Relaxed structures: Pm-3m TaIr3(100) on F-43m BeTe(100)

2 cells of TaIr3(100) on 2 of BeTe(100), with [01-1] along [001]; the film is strained by +2.7% and +2.7% in the plane and −1.7% along its normal. The learned potential PET-MAD placed the film on the substrate, for up to three pairs of terminations. DFT then relaxed up to 6 Å on each side of the interface, with the rest of the substrate held and the rest of the film rigid, and the same atoms of each slab alone.

The interface (14 Be, 18 Ir, 6 Ta and 14 Te atoms), relaxed in r2SCAN+rVV10:
52
Lattice="3.9915 3.9915 0 -3.9915 3.9915 0 0 0 44.8" pbc="T T F"
Te -1.99 3.984 7.268
Be -3.439 3.992 9.026
Be -0.546 3.994 9.033
Te 0 1.996 10.278
Te 0.002 5.991 10.28
Be 1.996 2.022 11.703
Be 1.996 5.963 11.704
Te -1.996 3.992 13.106
Te 1.996 3.992 13.106
Be 0 0 14.517
Be 0 3.991 14.517
Te 0 1.996 15.928
Te 0 5.987 15.928
Be -1.996 1.996 17.34
Be 1.996 1.996 17.34
Te -1.996 3.992 18.751
Te 1.996 3.992 18.751
Be 0 0 20.162
Be 0 3.991 20.162
Te 0 1.996 21.556
Te 0.001 5.987 21.551
Be -1.985 5.986 22.985
Be 1.986 5.986 22.986
Te -1.996 3.991 24.326
Te 1.996 3.99 24.326
Te 0 1.995 26.348
Be -1.996 3.991 26.794
Be 1.996 3.991 26.793
Ir 0 4.008 28.124
Ir -1.984 5.987 28.118
Ir 1.984 5.986 28.118
Ir 0 7.965 28.124
Ta -1.996 3.991 29.945
Ta 1.996 3.991 29.945
Ir 0 1.995 29.966
Ir 0 5.986 29.96
Ir 0 0 31.891
Ir 0 3.99 31.891
Ir -1.994 5.986 31.89
Ir 1.994 5.986 31.89
Ta -1.997 3.991 33.73
Ta 1.995 3.991 33.73
Ir 0 1.995 33.789
Ir 0 5.987 33.789
Ir -3.989 3.99 35.731
Ir 0.002 3.991 35.731
Ir -1.992 5.982 35.731
Ir 2 5.982 35.731
Ta -1.994 3.991 37.521
Ta 1.998 3.991 37.521
Ir 0.007 1.989 37.565
Ir 0.007 5.981 37.565

The strained slab of Pm-3m TaIr3(100) alone (18 Ir and 6 Ta atoms), relaxed in r2SCAN+rVV10:
24
Lattice="3.9915 3.9915 0 -3.9915 3.9915 0 0 0 22.4" pbc="T T F"
Ir 0.001 0.004 6.519
Ir -1.995 1.999 6.519
Ir 1.996 1.999 6.519
Ir 0.001 3.995 6.519
Ta -1.995 3.995 8.2
Ta 1.996 3.995 8.2
Ir 0.001 1.999 8.318
Ir 0.001 5.991 8.318
Ir 0 0.003 10.235
Ir -1.995 1.999 10.235
Ir 1.996 1.999 10.235
Ir 0 3.995 10.234
Ir 0.001 1.999 12.119
Ta -1.996 3.995 12.059
Ta 1.995 3.995 12.059
Ir 0.001 5.991 12.119
Ir 0.003 0.003 14.06
Ir -1.991 1.995 14.06
Ir 0.003 3.995 14.06
Ir -1.991 5.987 14.06
Ir 0.007 1.993 15.894
Ta -1.993 3.996 15.85
Ta 1.998 3.996 15.85
Ir 0.007 5.985 15.894

The interface (14 Be, 18 Ir, 6 Ta and 14 Te atoms), relaxed in r2SCAN+rVV10:
52
Lattice="3.9915 3.9915 0 -3.9915 3.9915 0 0 0 43.2" pbc="T T F"
Te -1.991 3.789 7.204
Te 1.998 4.192 7.206
Be -1.915 5.987 7.449
Be 0.003 0.01 8.668
Be 0.004 3.984 8.671
Te 0.015 1.995 10.127
Te -0.015 5.99 10.118
Be -1.996 1.996 11.524
Be 1.996 1.996 11.524
Te -1.996 3.992 12.935
Te 1.996 3.992 12.935
Be 0 0 14.346
Be 0 3.991 14.346
Te 0 1.996 15.758
Te 0 5.987 15.758
Be -1.996 1.996 17.169
Be 1.996 1.996 17.169
Te -1.996 3.992 18.58
Te 1.996 3.992 18.58
Be 0.004 0.013 19.989
Be -0.004 3.978 19.973
Te 0.002 2.008 21.418
Te 0.003 5.972 21.363
Be 2.05 2.072 22.794
Be 1.958 5.985 22.801
Te -2.216 4.026 24.14
Te 2.046 4.004 24.249
Be -0.777 2.891 25.649
Ir -0.882 0.914 26.575
Ir -2.92 2.997 26.581
Ir 1.182 2.994 26.59
Ir -0.894 5.003 26.569
Ta -2.846 4.953 28.331
Ta 1.135 4.951 28.331
Ir -0.853 2.914 28.391
Ir -0.828 6.892 28.459
Ir -0.864 0.948 30.336
Ir -2.849 2.942 30.35
Ir 1.13 2.947 30.34
Ir -0.86 4.929 30.35
Ir -0.859 2.944 32.23
Ta -2.856 4.94 32.17
Ta 1.135 4.94 32.17
Ir -0.859 6.936 32.23
Ir -0.857 0.948 34.171
Ir -2.851 2.94 34.172
Ir 1.14 2.94 34.172
Ir -0.857 4.939 34.171
Ir -0.852 2.938 36.005
Ta -2.853 4.94 35.961
Ta 1.139 4.94 35.961
Ir -0.852 6.93 36.005

The interface (14 Be, 18 Ir, 6 Ta and 14 Te atoms), relaxed in r2SCAN+rVV10:
52
Lattice="3.9915 3.9915 0 -3.9915 3.9915 0 0 0 43.2" pbc="T T F"
Te -1.991 3.789 7.016
Te 1.998 4.192 7.019
Be -1.915 5.987 7.261
Be 0.003 0.01 8.481
Be 0.004 3.984 8.483
Te 0.015 1.995 9.939
Te -0.015 5.99 9.93
Be -1.996 1.996 11.336
Be 1.996 1.996 11.336
Te -1.996 3.992 12.748
Te 1.996 3.992 12.748
Be 0 0 14.159
Be 0 3.991 14.159
Te 0 1.996 15.57
Te 0 5.987 15.57
Be -1.996 1.996 16.981
Be 1.996 1.996 16.981
Te -1.996 3.992 18.393
Te 1.996 3.992 18.393
Be 0 0 19.802
Be 0 3.992 19.796
Te -0.002 2.002 21.208
Te -0.002 5.983 21.208
Be 1.993 1.997 22.619
Be 1.994 5.989 22.619
Te -2.073 3.993 24
Te 2.063 3.993 24.002
Be -0.007 3.997 25.305
Ir -0.009 2.093 26.798
Ta -2.064 3.997 26.806
Ta 2.048 3.997 26.807
Ir -0.009 5.901 26.798
Ir 1.987 2.002 28.625
Ir 3.983 3.997 28.65
Ir 1.987 5.993 28.625
Ir -0.009 3.998 28.654
Ir -0.009 2.013 30.552
Ta -2.003 3.997 30.601
Ta 1.985 3.997 30.601
Ir -0.009 5.983 30.552
Ir 1.987 2.001 32.444
Ir -0.01 3.998 32.443
Ir 3.982 3.998 32.443
Ir 1.987 5.992 32.444
Ir -0.01 2 34.39
Ta -2.002 3.999 34.444
Ta 1.99 3.999 34.444
Ir -0.01 5.991 34.39
Ir -2.003 2.004 36.163
Ir 1.989 2.004 36.163
Ir -0.005 3.994 36.161
Ir 3.987 3.994 36.161

The strained slab of Pm-3m TaIr3(100) alone (18 Ir and 6 Ta atoms), relaxed in r2SCAN+rVV10:
24
Lattice="3.9915 3.9915 0 -3.9915 3.9915 0 0 0 22.4" pbc="T T F"
Ir -0.014 2.004 6.545
Ir -0.013 5.996 6.545
Ta -2.011 4.006 6.582
Ta 1.981 4.006 6.582
Ir 1.981 2.007 8.358
Ir -0.014 4.002 8.357
Ir 3.977 4.002 8.358
Ir 1.982 5.999 8.358
Ir -0.014 2.007 10.285
Ir -0.014 5.999 10.285
Ta -2.01 4.004 10.354
Ta 1.982 4.004 10.354
Ir 1.981 2.007 12.176
Ir -0.015 4.004 12.175
Ir 3.976 4.004 12.175
Ir 1.981 5.998 12.176
Ir -0.015 2.006 14.122
Ir -0.015 5.997 14.122
Ta -2.007 4.005 14.176
Ta 1.984 4.005 14.176
Ir -2.008 2.009 15.895
Ir 1.983 2.009 15.895
Ir -0.01 4 15.893
Ir 3.981 4 15.893
